Relaxed structures from a DFT study of H at the Σ7 (321)[-111] symmetric tilt grain boundary in fcc Ir

They can include metastable forms and reference structures, such as a clean host or a free molecule. Learned potentials proposed many of the starting structures, and made any amorphous part.

A periodic cell (1 H and 143 Ir atoms), relaxed in r2SCAN with the first 24 atoms held:
144
Lattice="8.8796 -4.1531 0 2.2199 8.3061 0 0 0 25.2326" pbc="T T T"
Ir 6.044 -2.515 0.535
Ir 3.824 1.638 0.535
Ir 1.605 5.791 0.535
Ir 3.997 -0.877 0.887
Ir 1.778 3.276 0.887
Ir 8.437 3.276 0.887
Ir 1.645 0.376 1.403
Ir 8.305 0.376 1.403
Ir 6.084 4.529 1.403
Ir 8.294 -2.226 1.959
Ir 6.074 1.927 1.959
Ir 3.854 6.08 1.959
Ir 4.964 -2.226 23.273
Ir 2.744 1.927 23.273
Ir 9.404 1.927 23.273
Ir 4.974 0.376 23.83
Ir 2.755 4.529 23.83
Ir 9.414 4.529 23.83
Ir 7.328 -0.877 24.346
Ir 5.107 3.276 24.346
Ir 2.888 7.429 24.346
Ir 0.495 1.638 24.697
Ir 7.154 1.638 24.697
Ir 4.934 5.791 24.697
Ir 6.103 -0.744 2.479
Ir 3.885 3.41 2.481
Ir 10.544 3.412 2.481
Ir 3.87 0.731 2.98
Ir 1.654 4.886 2.979
Ir 8.316 4.885 2.982
Ir 1.649 2.216 3.483
Ir 8.308 2.216 3.478
Ir 6.089 6.371 3.482
Ir 1.662 -0.442 4.009
Ir 8.321 -0.444 3.999
Ir 6.101 3.71 4.006
Ir 8.314 -3.122 4.533
Ir 6.093 1.035 4.511
Ir 3.873 5.189 4.515
Ir 6.1 -1.639 5.056
Ir 3.88 2.512 5.056
Ir 10.54 2.511 5.053
Ir 3.876 -0.159 5.565
Ir 1.658 3.991 5.556
Ir 8.316 3.987 5.559
Ir 8.305 1.325 6.046
Ir 6.083 5.478 6.049
Ir 1.647 1.339 6.064
Ir 8.319 -1.326 6.586
Ir 6.101 2.822 6.591
Ir 3.88 6.977 6.594
Ir 6.087 0.158 7.075
Ir 3.866 4.312 7.082
Ir 10.527 4.303 7.089
Ir 6.085 -2.526 7.587
Ir 3.876 1.643 7.6
Ir 1.642 5.781 7.592
Ir 3.87 -1.045 8.123
Ir 1.652 3.125 8.137
Ir 8.309 3.101 8.135
Ir 1.644 0.434 8.637
Ir 8.302 0.446 8.63
Ir 6.088 4.59 8.633
Ir 8.314 -2.228 9.143
Ir 6.081 1.926 9.166
Ir 3.856 6.089 9.181
Ir 6.1 -0.738 9.65
Ir 3.866 3.444 9.671
Ir 10.529 3.392 9.678
Ir 3.851 0.736 10.166
Ir 1.633 4.932 10.185
Ir 8.33 4.862 10.161
Ir 1.667 2.214 10.674
Ir 8.339 2.204 10.703
Ir 6.126 6.371 10.664
Ir 1.671 -0.403 11.213
Ir 8.328 -0.393 11.211
Ir 6.093 3.796 11.235
Ir 8.261 -3.238 11.661
Ir 5.964 0.866 11.755
Ir 3.692 5.047 11.786
Ir 6.16 -1.648 12.081
Ir 3.921 2.516 12.091
H 10.304 3.567 12.48
Ir 9.518 -1.608 13.147
Ir 7.299 2.533 13.133
Ir 5.056 6.659 13.138
Ir 9.418 1 13.347
Ir 2.647 0.85 13.482
Ir 7.116 5.035 13.513
Ir 5.021 -0.382 14.022
Ir 9.5 3.725 14.003
Ir 2.802 3.789 14.026
Ir 7.266 -1.924 14.546
Ir 5.043 2.228 14.557
Ir 2.815 6.367 14.555
Ir 7.258 0.745 15.039
Ir 0.559 0.747 15.067
Ir 5.009 4.895 15.09
Ir 2.799 -0.731 15.58
Ir 9.455 -0.711 15.558
Ir 7.236 3.412 15.585
Ir 5.018 -2.22 16.081
Ir 2.801 1.939 16.071
Ir 9.471 1.935 16.051
Ir 5.022 0.449 16.594
Ir 2.785 4.597 16.609
Ir 9.445 4.602 16.593
Ir 7.232 -1.03 17.099
Ir 5.011 3.112 17.114
Ir 2.792 7.273 17.104
Ir 7.227 1.638 17.643
Ir 0.564 1.651 17.633
Ir 5.001 5.793 17.651
Ir 2.787 0.161 18.153
Ir 9.44 0.165 18.157
Ir 7.224 4.313 18.157
Ir 5.016 -1.325 18.641
Ir 2.792 2.83 18.636
Ir 9.453 2.825 18.629
Ir 7.217 -2.823 19.181
Ir 4.997 1.328 19.189
Ir 2.776 5.486 19.19
Ir 0.568 -0.153 19.663
Ir 7.228 -0.16 19.672
Ir 5.008 3.995 19.676
Ir 9.448 -1.637 20.178
Ir 7.229 2.514 20.178
Ir 5.009 6.671 20.181
Ir 2.781 1.039 20.718
Ir 9.44 1.04 20.721
Ir 7.221 5.192 20.719
Ir 5.003 -0.444 21.23
Ir 2.784 3.709 21.226
Ir 9.446 3.709 21.222
Ir 7.21 -1.937 21.753
Ir 4.99 2.218 21.756
Ir 2.771 6.373 21.754
Ir 0.551 0.734 22.25
Ir 7.211 0.734 22.252
Ir 4.991 4.888 22.251
Ir 2.781 -0.741 22.756
Ir 9.441 -0.742 22.753
Ir 7.222 3.411 22.751

A slab (1 H and 144 Ir atoms), relaxed in r2SCAN with the first 24 atoms held:
145
Lattice="8.8796 -4.1531 0 2.2199 8.3061 0 0 0 37.08" pbc="T T F"
Ir 4.966 -2.221 16.586
Ir 2.746 1.932 16.586
Ir 9.406 1.932 16.586
Ir 4.966 0.387 17.135
Ir 2.747 4.539 17.135
Ir 9.406 4.539 17.135
Ir 7.329 -0.869 17.655
Ir 5.109 3.284 17.655
Ir 2.889 7.437 17.655
Ir 0.492 1.646 18.005
Ir 7.152 1.646 18.005
Ir 4.932 5.799 18.005
Ir 6.042 -2.507 19.076
Ir 3.822 1.646 19.076
Ir 1.602 5.799 19.076
Ir 3.999 -0.869 19.426
Ir 1.779 3.284 19.426
Ir 8.438 3.284 19.426
Ir 1.636 0.387 19.946
Ir 8.297 0.386 19.946
Ir 6.076 4.539 19.946
Ir 8.296 -2.221 20.495
Ir 6.076 1.932 20.495
Ir 3.856 6.085 20.495
H 9.013 -0.136 5.622
Ir 9.542 -1.601 6.485
Ir 7.277 2.575 6.494
Ir 5.083 6.712 6.495
Ir 2.793 1.035 6.933
Ir 9.451 1.059 6.897
Ir 7.225 5.201 6.938
Ir 4.992 -0.462 7.407
Ir 2.781 3.695 7.41
Ir 9.419 3.692 7.405
Ir 5.002 2.217 7.84
Ir 7.225 -1.937 7.859
Ir 2.789 6.372 7.853
Ir 0.519 0.706 8.282
Ir 7.182 0.716 8.311
Ir 4.966 4.867 8.306
Ir 2.752 -0.73 8.906
Ir 9.412 -0.728 8.898
Ir 7.196 3.421 8.905
Ir 5.002 -2.2 9.437
Ir 9.439 1.945 9.422
Ir 2.779 1.952 9.434
Ir 5.008 0.467 9.932
Ir 2.787 4.619 9.931
Ir 9.45 4.617 9.93
Ir 7.226 -1.008 10.427
Ir 5.004 3.142 10.425
Ir 2.782 7.285 10.436
Ir 0.544 1.65 10.95
Ir 7.206 1.654 10.96
Ir 4.986 5.805 10.957
Ir 2.764 0.167 11.445
Ir 9.426 0.168 11.444
Ir 7.206 4.319 11.447
Ir 4.995 -1.323 11.953
Ir 2.774 2.829 11.952
Ir 9.434 2.832 11.959
Ir 7.204 -2.824 12.492
Ir 4.982 1.329 12.495
Ir 2.763 5.48 12.496
Ir 0.559 -0.153 12.985
Ir 7.219 -0.154 12.985
Ir 4.999 3.998 12.984
Ir 9.438 -1.632 13.497
Ir 7.218 2.52 13.501
Ir 4.999 6.674 13.5
Ir 2.776 1.046 14.032
Ir 9.435 1.044 14.03
Ir 7.216 5.2 14.032
Ir 4.998 -0.439 14.543
Ir 2.778 3.715 14.541
Ir 9.438 3.714 14.543
Ir 7.204 -1.931 15.063
Ir 4.984 2.222 15.063
Ir 2.764 6.374 15.064
Ir 0.546 0.734 15.56
Ir 7.207 0.734 15.56
Ir 4.987 4.887 15.56
Ir 2.777 -0.74 16.06
Ir 9.437 -0.74 16.06
Ir 7.216 3.413 16.06
Ir 6.106 -0.742 21.021
Ir 3.886 3.411 21.022
Ir 10.546 3.411 21.021
Ir 3.876 0.732 21.521
Ir 1.657 4.885 21.521
Ir 8.316 4.885 21.521
Ir 1.655 2.22 22.019
Ir 8.314 2.22 22.019
Ir 6.094 6.373 22.019
Ir 1.667 -0.442 22.538
Ir 8.327 -0.442 22.538
Ir 6.107 3.712 22.538
Ir 8.326 -3.11 23.049
Ir 6.106 1.043 23.049
Ir 3.886 5.197 23.049
Ir 6.109 -1.635 23.581
Ir 3.889 2.518 23.581
Ir 10.548 2.518 23.581
Ir 3.888 -0.158 24.097
Ir 1.668 3.995 24.097
Ir 8.328 3.995 24.097
Ir 1.653 1.325 24.587
Ir 8.313 1.325 24.587
Ir 6.093 5.478 24.587
Ir 8.324 -1.327 25.129
Ir 6.104 2.826 25.129
Ir 3.884 6.979 25.129
Ir 6.095 0.163 25.635
Ir 3.875 4.316 25.635
Ir 10.534 4.316 25.635
Ir 6.094 -2.505 26.125
Ir 3.874 1.648 26.125
Ir 1.654 5.801 26.125
Ir 3.894 -1.016 26.656
Ir 1.674 3.138 26.656
Ir 8.334 3.137 26.656
Ir 1.677 0.462 27.148
Ir 8.337 0.462 27.148
Ir 6.117 4.615 27.148
Ir 8.331 -2.206 27.647
Ir 6.111 1.947 27.647
Ir 3.891 6.1 27.647
Ir 6.085 -0.735 28.176
Ir 3.865 3.418 28.176
Ir 10.525 3.418 28.176
Ir 3.854 0.703 28.78
Ir 1.635 4.856 28.78
Ir 8.294 4.856 28.779
Ir 1.677 2.211 29.237
Ir 8.337 2.211 29.237
Ir 6.117 6.364 29.237
Ir 1.657 -0.462 29.676
Ir 8.317 -0.462 29.676
Ir 6.097 3.691 29.676
Ir 8.336 -3.116 30.148
Ir 6.116 1.037 30.148
Ir 3.897 5.19 30.148
Ir 6.193 -1.604 30.585
Ir 3.974 2.549 30.585
Ir 10.633 2.549 30.585

A slab (1 H and 144 Ir atoms), relaxed in r2SCAN with the first 24 atoms held:
145
Lattice="8.8796 -4.1531 0 2.2199 8.3061 0 0 0 37.08" pbc="T T F"
Ir 4.966 -2.221 16.586
Ir 2.746 1.932 16.586
Ir 9.406 1.932 16.586
Ir 4.966 0.387 17.135
Ir 2.747 4.539 17.135
Ir 9.406 4.539 17.135
Ir 7.329 -0.869 17.655
Ir 5.109 3.284 17.655
Ir 2.889 7.437 17.655
Ir 0.492 1.646 18.005
Ir 7.152 1.646 18.005
Ir 4.932 5.799 18.005
Ir 6.042 -2.507 19.076
Ir 3.822 1.646 19.076
Ir 1.602 5.799 19.076
Ir 3.999 -0.869 19.426
Ir 1.779 3.284 19.426
Ir 8.438 3.284 19.426
Ir 1.636 0.387 19.946
Ir 8.297 0.386 19.946
Ir 6.076 4.539 19.946
Ir 8.296 -2.221 20.495
Ir 6.076 1.932 20.495
Ir 3.856 6.085 20.495
H 1.723 1.406 5.574
Ir 9.511 -1.601 6.464
Ir 7.306 2.552 6.496
Ir 5.093 6.672 6.489
Ir 2.815 1.016 6.89
Ir 9.441 1.032 6.938
Ir 7.233 5.185 6.935
Ir 4.983 -0.46 7.406
Ir 2.757 3.704 7.413
Ir 9.431 3.692 7.407
Ir 7.237 -1.935 7.843
Ir 2.788 6.365 7.844
Ir 5.007 2.209 7.852
Ir 0.53 0.714 8.328
Ir 7.183 0.705 8.305
Ir 4.966 4.852 8.304
Ir 2.756 -0.733 8.897
Ir 9.415 -0.733 8.92
Ir 7.197 3.415 8.906
Ir 5.006 -2.205 9.432
Ir 2.781 1.947 9.432
Ir 9.444 1.947 9.434
Ir 5.007 0.461 9.936
Ir 2.787 4.609 9.934
Ir 9.449 4.618 9.929
Ir 7.224 -1.014 10.427
Ir 5.006 3.136 10.425
Ir 2.789 7.29 10.42
Ir 0.548 1.649 10.958
Ir 7.205 1.649 10.958
Ir 4.986 5.799 10.956
Ir 2.767 0.159 11.445
Ir 7.208 4.317 11.446
Ir 9.424 0.166 11.455
Ir 4.994 -1.328 11.953
Ir 2.777 2.825 11.959
Ir 9.436 2.828 11.951
Ir 7.204 -2.827 12.494
Ir 4.984 1.324 12.496
Ir 2.765 5.48 12.492
Ir 0.56 -0.16 12.984
Ir 7.218 -0.159 12.986
Ir 4.999 3.996 12.984
Ir 9.439 -1.638 13.501
Ir 7.22 2.519 13.5
Ir 4.999 6.67 13.5
Ir 2.776 1.041 14.032
Ir 9.437 1.042 14.027
Ir 7.217 5.196 14.031
Ir 4.998 -0.442 14.543
Ir 2.778 3.709 14.54
Ir 9.438 3.711 14.542
Ir 7.205 -1.934 15.062
Ir 4.985 2.22 15.062
Ir 2.764 6.371 15.065
Ir 0.546 0.732 15.56
Ir 7.208 0.733 15.56
Ir 4.986 4.885 15.56
Ir 2.776 -0.742 16.06
Ir 9.436 -0.742 16.06
Ir 7.217 3.411 16.059
Ir 6.107 -0.742 21.021
Ir 3.887 3.411 21.022
Ir 10.546 3.411 21.021
Ir 3.877 0.732 21.521
Ir 1.657 4.885 21.521
Ir 8.317 4.885 21.522
Ir 1.655 2.22 22.019
Ir 8.315 2.219 22.019
Ir 6.095 6.372 22.019
Ir 1.668 -0.442 22.538
Ir 8.328 -0.442 22.538
Ir 6.108 3.711 22.538
Ir 8.327 -3.11 23.049
Ir 6.107 1.043 23.049
Ir 3.887 5.196 23.049
Ir 6.11 -1.636 23.581
Ir 3.89 2.517 23.581
Ir 10.55 2.517 23.581
Ir 3.889 -0.158 24.097
Ir 1.67 3.995 24.097
Ir 8.329 3.995 24.097
Ir 1.655 1.325 24.587
Ir 8.314 1.325 24.587
Ir 6.095 5.478 24.587
Ir 8.326 -1.328 25.129
Ir 6.106 2.825 25.129
Ir 3.886 6.978 25.129
Ir 6.096 0.162 25.635
Ir 3.876 4.315 25.635
Ir 10.536 4.315 25.635
Ir 6.096 -2.506 26.125
Ir 3.876 1.647 26.125
Ir 1.656 5.8 26.125
Ir 3.896 -1.016 26.656
Ir 1.676 3.137 26.656
Ir 8.336 3.137 26.656
Ir 1.679 0.461 27.148
Ir 8.339 0.461 27.148
Ir 6.119 4.614 27.148
Ir 8.333 -2.207 27.647
Ir 6.113 1.946 27.647
Ir 3.893 6.1 27.647
Ir 6.087 -0.736 28.175
Ir 3.867 3.417 28.175
Ir 10.527 3.417 28.175
Ir 3.856 0.702 28.779
Ir 1.637 4.855 28.779
Ir 8.296 4.855 28.779
Ir 1.679 2.21 29.237
Ir 8.339 2.21 29.237
Ir 6.119 6.363 29.237
Ir 1.659 -0.463 29.676
Ir 8.319 -0.463 29.676
Ir 6.099 3.69 29.676
Ir 8.338 -3.117 30.148
Ir 6.118 1.036 30.148
Ir 3.899 5.189 30.148
Ir 6.196 -1.605 30.585
Ir 3.976 2.548 30.585
Ir 10.635 2.548 30.585
